Relaxed structures from a DFT study of cyclo[C(CH2CH2)CH(O)CHCHCHCH] adsorbed on Ru(10-15)

They can include metastable forms and reference structures, such as a clean host or a free molecule. Learned potentials proposed many of the starting structures, and made any amorphous part.

A slab (C8H9ORu80), relaxed in rev-vdW-DF2 with the first 40 atoms held:
98
Lattice="12.5651 0 0 -1.1695 10.7792 0 0 0 22.5" pbc="T T F"
Ru 6.883 0.747 6
Ru 6.591 3.442 6
Ru 6.299 6.136 6
Ru 6.006 8.831 6
Ru 0.308 0.034 6.134
Ru 0.016 2.728 6.134
Ru -0.276 5.423 6.134
Ru -0.569 8.118 6.134
Ru 4.544 1.856 6.804
Ru 4.252 4.551 6.804
Ru 3.96 7.246 6.804
Ru 3.667 9.941 6.804
Ru 10.535 1.143 6.937
Ru 10.242 3.838 6.937
Ru 9.95 6.533 6.937
Ru 9.657 9.227 6.937
Ru 2.498 0.271 7.607
Ru 2.205 2.966 7.607
Ru 1.913 5.661 7.607
Ru 1.621 8.355 7.607
Ru 8.196 2.252 7.741
Ru 7.903 4.947 7.741
Ru 7.611 7.642 7.741
Ru 7.318 10.337 7.741
Ru 0.159 1.381 8.411
Ru -0.134 4.075 8.411
Ru -0.426 6.77 8.411
Ru -0.718 9.465 8.411
Ru 6.149 0.667 8.544
Ru 5.857 3.362 8.544
Ru 5.564 6.057 8.544
Ru 5.272 8.752 8.544
Ru 10.385 2.49 9.214
Ru 10.092 5.185 9.214
Ru 9.8 7.88 9.214
Ru 9.508 10.574 9.214
Ru 3.81 1.777 9.348
Ru 3.518 4.471 9.348
Ru 3.225 7.166 9.348
Ru 2.933 9.861 9.348
Ru 8.357 0.9 10.01
Ru 8.048 3.604 10.005
Ru 7.757 6.288 10.006
Ru 7.466 8.993 10.002
Ru 1.77 0.188 10.12
Ru 1.472 2.886 10.12
Ru 1.188 5.579 10.121
Ru 0.887 8.27 10.114
Ru 6.003 2.02 10.805
Ru 5.716 4.708 10.795
Ru 5.408 7.404 10.801
Ru 5.123 10.093 10.796
Ru 11.972 1.311 10.938
Ru 11.109 9.384 10.931
Ru 11.676 3.979 10.955
Ru 11.389 6.697 10.955
Ru 3.93 0.429 11.642
Ru 3.628 3.116 11.639
Ru 3.346 5.824 11.648
Ru 3.053 8.503 11.64
Ru 9.628 2.423 11.715
Ru 9.337 5.096 11.723
Ru 9.048 7.779 11.691
Ru 8.73 10.483 11.798
Ru 1.6 1.531 12.328
Ru 1.279 4.248 12.339
Ru 1.022 6.898 12.327
Ru 0.744 9.607 12.319
Ru 7.521 0.841 12.465
Ru 7.25 3.534 12.475
Ru 6.949 6.195 12.469
Ru 6.699 8.928 12.497
Ru 11.901 2.631 13.113
Ru 11.603 5.347 13.09
Ru 11.076 10.741 13.101
Ru 5.298 1.946 13.237
Ru 5.012 4.638 13.228
Ru 4.732 7.338 13.236
Ru 11.26 8.039 13.156
Ru 4.399 10.031 13.233
O 8.05 10.057 13.765
H 9.551 2.121 14.317
H 8.606 7.458 14.405
C 9.435 8.167 14.526
C 10.572 2.291 14.714
C 8.963 9.587 14.792
C 10.115 10.565 14.993
C 10.609 7.664 15.176
C 11.423 10.005 15.217
H 10.532 3.244 15.277
C -0.877 8.58 15.308
H 10.686 6.628 15.521
C 11.003 1.143 15.637
H -0.371 10.668 15.623
H 0.077 8.251 15.72
H 8.332 9.566 15.711
H 11.913 1.45 16.177
H 10.221 1 16.415

A slab (C8H9ORu80), relaxed in rev-vdW-DF2 with the first 40 atoms held:
98
Lattice="12.5651 0 0 -1.1695 10.7792 0 0 0 22.5" pbc="T T F"
Ru 6.883 0.747 6
Ru 6.591 3.442 6
Ru 6.299 6.136 6
Ru 6.006 8.831 6
Ru 0.308 0.034 6.134
Ru 0.016 2.728 6.134
Ru -0.276 5.423 6.134
Ru -0.569 8.118 6.134
Ru 4.544 1.856 6.804
Ru 4.252 4.551 6.804
Ru 3.96 7.246 6.804
Ru 3.667 9.941 6.804
Ru 10.535 1.143 6.937
Ru 10.242 3.838 6.937
Ru 9.95 6.533 6.937
Ru 9.657 9.227 6.937
Ru 2.498 0.271 7.607
Ru 2.205 2.966 7.607
Ru 1.913 5.661 7.607
Ru 1.621 8.355 7.607
Ru 8.196 2.252 7.741
Ru 7.903 4.947 7.741
Ru 7.611 7.642 7.741
Ru 7.318 10.337 7.741
Ru 0.159 1.381 8.411
Ru -0.134 4.075 8.411
Ru -0.426 6.77 8.411
Ru -0.718 9.465 8.411
Ru 6.149 0.667 8.544
Ru 5.857 3.362 8.544
Ru 5.564 6.057 8.544
Ru 5.272 8.752 8.544
Ru 10.385 2.49 9.214
Ru 10.092 5.185 9.214
Ru 9.8 7.88 9.214
Ru 9.508 10.574 9.214
Ru 3.81 1.777 9.348
Ru 3.518 4.471 9.348
Ru 3.225 7.166 9.348
Ru 2.933 9.861 9.348
Ru 8.355 0.916 10.018
Ru 7.776 6.295 10.032
Ru 7.46 8.989 10.006
Ru 1.77 0.192 10.108
Ru 1.466 2.892 10.108
Ru 8.066 3.596 10.051
Ru 1.175 5.586 10.108
Ru 0.896 8.274 10.113
Ru 5.982 2.002 10.775
Ru 5.697 4.712 10.778
Ru 5.419 7.414 10.796
Ru 5.121 10.098 10.805
Ru 11.971 1.294 10.935
Ru 11.694 3.989 10.918
Ru 11.394 6.695 10.939
Ru 11.095 9.382 10.929
Ru 3.926 0.411 11.635
Ru 3.608 3.108 11.611
Ru 3.32 5.814 11.621
Ru 3.065 8.524 11.649
Ru 9.035 7.822 11.739
Ru 8.77 10.468 11.71
Ru 9.623 2.4 11.835
Ru 9.297 5.114 11.809
Ru 1.596 1.53 12.326
Ru 1.285 4.245 12.335
Ru 1.005 6.919 12.334
Ru 0.699 9.621 12.322
Ru 7.187 3.557 12.548
Ru 6.957 6.253 12.454
Ru 6.663 8.903 12.472
Ru 7.554 0.816 12.552
Ru 11.967 2.642 13.083
Ru 11.645 5.341 13.074
Ru 11.316 8.073 13.085
Ru 11.063 10.718 13.083
Ru 5.205 1.942 13.228
Ru 4.917 4.703 13.215
Ru 4.68 7.33 13.239
Ru 4.402 10.006 13.242
O 9.8 5.028 13.904
C 9.864 2.563 14.018
C 9.084 1.338 14.272
H 9.65 0.424 14.48
H 10.88 2.358 14.574
C 7.801 3.942 14.59
C 9.318 3.873 14.605
C 7.727 1.401 14.676
C 7.068 2.707 14.688
H 7.732 6.082 14.695
C 5.706 5.389 15.064
H 6.08 2.756 15.194
C 7.223 5.218 15.187
H 7.316 0.604 15.302
H 5.454 6.446 15.338
H 9.684 3.988 15.652
H 5.133 4.764 15.779
H 7.55 5.293 16.25

A slab (C8H9ORu80), relaxed in rev-vdW-DF2 with the first 40 atoms held:
98
Lattice="12.5651 0 0 -1.1695 10.7792 0 0 0 22.5" pbc="T T F"
Ru 6.883 0.747 6
Ru 6.591 3.442 6
Ru 6.299 6.136 6
Ru 6.006 8.831 6
Ru 0.308 0.034 6.134
Ru 0.016 2.728 6.134
Ru -0.276 5.423 6.134
Ru -0.569 8.118 6.134
Ru 4.544 1.856 6.804
Ru 4.252 4.551 6.804
Ru 3.96 7.246 6.804
Ru 3.667 9.941 6.804
Ru 10.535 1.143 6.937
Ru 10.242 3.838 6.937
Ru 9.95 6.533 6.937
Ru 9.657 9.227 6.937
Ru 2.498 0.271 7.607
Ru 2.205 2.966 7.607
Ru 1.913 5.661 7.607
Ru 1.621 8.355 7.607
Ru 8.196 2.252 7.741
Ru 7.903 4.947 7.741
Ru 7.611 7.642 7.741
Ru 7.318 10.337 7.741
Ru 0.159 1.381 8.411
Ru -0.134 4.075 8.411
Ru -0.426 6.77 8.411
Ru -0.718 9.465 8.411
Ru 6.149 0.667 8.544
Ru 5.857 3.362 8.544
Ru 5.564 6.057 8.544
Ru 5.272 8.752 8.544
Ru 10.385 2.49 9.214
Ru 10.092 5.185 9.214
Ru 9.8 7.88 9.214
Ru 9.508 10.574 9.214
Ru 3.81 1.777 9.348
Ru 3.518 4.471 9.348
Ru 3.225 7.166 9.348
Ru 2.933 9.861 9.348
Ru 8.331 0.903 9.991
Ru 8.071 3.596 10.02
Ru 7.761 6.29 10.004
Ru 7.483 8.996 10.013
Ru 1.768 0.193 10.119
Ru 1.478 2.889 10.116
Ru 1.179 5.584 10.117
Ru 0.889 8.273 10.116
Ru 5.992 2.01 10.8
Ru 5.707 4.719 10.792
Ru 5.419 7.401 10.79
Ru 5.117 10.101 10.8
Ru 12.015 1.314 10.928
Ru 11.382 6.695 10.949
Ru 11.093 9.38 10.947
Ru 11.675 3.986 10.957
Ru 3.927 0.424 11.634
Ru 3.644 3.131 11.642
Ru 3.342 5.816 11.632
Ru 3.05 8.508 11.643
Ru 9.338 5.11 11.729
Ru 9.048 7.791 11.719
Ru 9.628 2.411 11.775
Ru 8.761 10.469 11.759
Ru 1.664 1.559 12.319
Ru 1.318 4.263 12.322
Ru 0.986 6.921 12.336
Ru 0.727 9.596 12.325
Ru 7.491 0.81 12.52
Ru 7.232 3.548 12.468
Ru 6.962 6.207 12.474
Ru 6.65 8.868 12.466
Ru 11.913 2.682 13.143
Ru 11.614 5.357 13.092
Ru 11.327 8.072 13.13
Ru 11.062 10.748 13.09
Ru 5.298 1.945 13.232
Ru 5.016 4.637 13.233
Ru 4.722 7.326 13.231
Ru 4.417 10.012 13.231
O 9.36 0.937 13.403
H 8.443 9.148 14.63
C 10.031 1.033 14.762
C 10.566 2.436 14.856
C 9.89 10.709 14.883
H 9.803 3.208 14.982
C 10.332 8.176 14.981
C 12.417 0.278 15.222
H 9.828 7.213 15.164
C 9.358 9.329 15.226
C 0.271 1.652 15.282
C 11.891 2.705 15.322
H 9.181 0.867 15.454
H 1.317 1.867 15.512
H -0.644 10.302 15.634
H -0.394 3.684 15.717
H 11.215 8.228 15.652
H 9.028 9.328 16.29

A slab (C8H9ORu80), relaxed in rev-vdW-DF2 with the first 40 atoms held:
98
Lattice="12.5651 0 0 -1.1695 10.7792 0 0 0 22.5" pbc="T T F"
Ru 6.883 0.747 6
Ru 6.591 3.442 6
Ru 6.299 6.136 6
Ru 6.006 8.831 6
Ru 0.308 0.034 6.134
Ru 0.016 2.728 6.134
Ru -0.276 5.423 6.134
Ru -0.569 8.118 6.134
Ru 4.544 1.856 6.804
Ru 4.252 4.551 6.804
Ru 3.96 7.246 6.804
Ru 3.667 9.941 6.804
Ru 10.535 1.143 6.937
Ru 10.242 3.838 6.937
Ru 9.95 6.533 6.937
Ru 9.657 9.227 6.937
Ru 2.498 0.271 7.607
Ru 2.205 2.966 7.607
Ru 1.913 5.661 7.607
Ru 1.621 8.355 7.607
Ru 8.196 2.252 7.741
Ru 7.903 4.947 7.741
Ru 7.611 7.642 7.741
Ru 7.318 10.337 7.741
Ru 0.159 1.381 8.411
Ru -0.134 4.075 8.411
Ru -0.426 6.77 8.411
Ru -0.718 9.465 8.411
Ru 6.149 0.667 8.544
Ru 5.857 3.362 8.544
Ru 5.564 6.057 8.544
Ru 5.272 8.752 8.544
Ru 10.385 2.49 9.214
Ru 10.092 5.185 9.214
Ru 9.8 7.88 9.214
Ru 9.508 10.574 9.214
Ru 3.81 1.777 9.348
Ru 3.518 4.471 9.348
Ru 3.225 7.166 9.348
Ru 2.933 9.861 9.348
Ru 8.345 0.907 10.009
Ru 8.046 3.599 10.018
Ru 7.757 6.299 10.006
Ru 7.471 8.989 10.004
Ru 1.77 0.192 10.111
Ru 1.466 2.889 10.113
Ru 1.177 5.584 10.113
Ru 0.896 8.274 10.116
Ru 5.998 2.009 10.771
Ru 5.722 4.709 10.798
Ru 5.422 7.403 10.797
Ru 5.127 10.098 10.794
Ru 11.972 1.297 10.931
Ru 11.677 4 10.945
Ru 11.395 6.684 10.942
Ru 11.096 9.386 10.929
Ru 3.92 0.43 11.639
Ru 3.598 3.11 11.593
Ru 3.335 5.813 11.64
Ru 9.646 2.4 11.703
Ru 9.347 5.105 11.698
Ru 9.057 7.81 11.712
Ru 3.054 8.515 11.671
Ru 8.745 10.493 11.747
Ru 1.567 1.537 12.325
Ru 1.284 4.222 12.331
Ru 0.997 6.932 12.336
Ru 0.704 9.613 12.325
Ru 7.568 0.799 12.463
Ru 6.981 6.216 12.5
Ru 6.675 8.935 12.462
Ru 7.345 3.523 12.571
Ru 11.89 2.623 13.094
Ru 11.587 5.347 13.103
Ru 11.3 8.075 13.079
Ru 11.004 10.738 13.083
Ru 5.249 1.942 13.229
Ru 4.925 4.654 13.238
Ru 4.709 7.362 13.235
Ru 4.438 10.019 13.218
O 7.423 6.316 14.441
H 9.992 3.081 14.619
C 8.02 3.945 14.648
C 7.447 2.629 14.724
C 10.312 5.244 14.749
H 8.155 1.788 14.797
H 9.693 6.152 14.835
C 9.494 3.989 15.041
C 6.085 2.352 15.141
C 5.7 4.834 15.211
C 7.193 5.127 15.179
C 5.198 3.491 15.278
H 11.156 5.318 15.475
H 5.903 1.454 15.741
H 4.211 3.319 15.715
H 5.126 5.597 15.753
H 9.507 3.83 16.143
H 7.543 5.347 16.217

A slab (C8H9ORu80), relaxed in rev-vdW-DF2 with the first 40 atoms held:
98
Lattice="12.5651 0 0 -1.1695 10.7792 0 0 0 22.5" pbc="T T F"
Ru 6.883 0.747 6
Ru 6.591 3.442 6
Ru 6.299 6.136 6
Ru 6.006 8.831 6
Ru 0.308 0.034 6.134
Ru 0.016 2.728 6.134
Ru -0.276 5.423 6.134
Ru -0.569 8.118 6.134
Ru 4.544 1.856 6.804
Ru 4.252 4.551 6.804
Ru 3.96 7.246 6.804
Ru 3.667 9.941 6.804
Ru 10.535 1.143 6.937
Ru 10.242 3.838 6.937
Ru 9.95 6.533 6.937
Ru 9.657 9.227 6.937
Ru 2.498 0.271 7.607
Ru 2.205 2.966 7.607
Ru 1.913 5.661 7.607
Ru 1.621 8.355 7.607
Ru 8.196 2.252 7.741
Ru 7.903 4.947 7.741
Ru 7.611 7.642 7.741
Ru 7.318 10.337 7.741
Ru 0.159 1.381 8.411
Ru -0.134 4.075 8.411
Ru -0.426 6.77 8.411
Ru -0.718 9.465 8.411
Ru 6.149 0.667 8.544
Ru 5.857 3.362 8.544
Ru 5.564 6.057 8.544
Ru 5.272 8.752 8.544
Ru 10.385 2.49 9.214
Ru 10.092 5.185 9.214
Ru 9.8 7.88 9.214
Ru 9.508 10.574 9.214
Ru 3.81 1.777 9.348
Ru 3.518 4.471 9.348
Ru 3.225 7.166 9.348
Ru 2.933 9.861 9.348
Ru 8.345 0.904 10.008
Ru 8.07 3.608 10.014
Ru 7.755 6.292 10
Ru 7.463 8.998 10.006
Ru 1.769 0.191 10.118
Ru 1.473 2.888 10.115
Ru 1.182 5.583 10.121
Ru 0.886 8.28 10.118
Ru 6.008 2.016 10.807
Ru 5.706 4.718 10.794
Ru 5.404 7.411 10.794
Ru 5.129 10.106 10.795
Ru 11.966 1.3 10.945
Ru 11.68 3.983 10.938
Ru 11.401 6.691 10.932
Ru 11.1 9.371 10.959
Ru 3.926 0.429 11.636
Ru 3.633 3.119 11.643
Ru 3.347 5.819 11.636
Ru 3.053 8.51 11.65
Ru 9.646 2.39 11.725
Ru 9.048 7.817 11.692
Ru 8.756 10.504 11.722
Ru 9.309 5.103 11.809
Ru 1.573 1.525 12.333
Ru 1.306 4.225 12.326
Ru 1.037 6.945 12.32
Ru 0.727 9.647 12.327
Ru 7.55 0.811 12.478
Ru 7.238 3.492 12.467
Ru 6.983 6.214 12.488
Ru 6.659 8.918 12.466
Ru 11.968 2.673 13.137
Ru 11.626 5.344 13.1
Ru 11.025 10.735 13.097
Ru 5.302 1.935 13.237
Ru 4.989 4.623 13.231
Ru 4.73 7.324 13.23
Ru 11.257 8.024 13.159
Ru 4.435 10.024 13.23
O 8.498 5.46 13.746
H 8.675 8.147 14.539
C 9.582 7.534 14.589
C 9.304 6.056 14.792
H 9.338 3.456 14.947
C 10.553 5.209 14.955
C 11.366 2.763 15.14
C 11.797 5.867 15.239
C 10.719 8.117 15.242
C -0.677 7.316 15.321
C 10.274 3.79 15.425
H 11.038 1.758 15.461
H 10.706 9.138 15.634
H -0.252 2.99 15.664
H 0.062 5.29 15.657
H 8.666 5.958 15.702
H 0.25 7.756 15.692
H 10.064 3.825 16.519
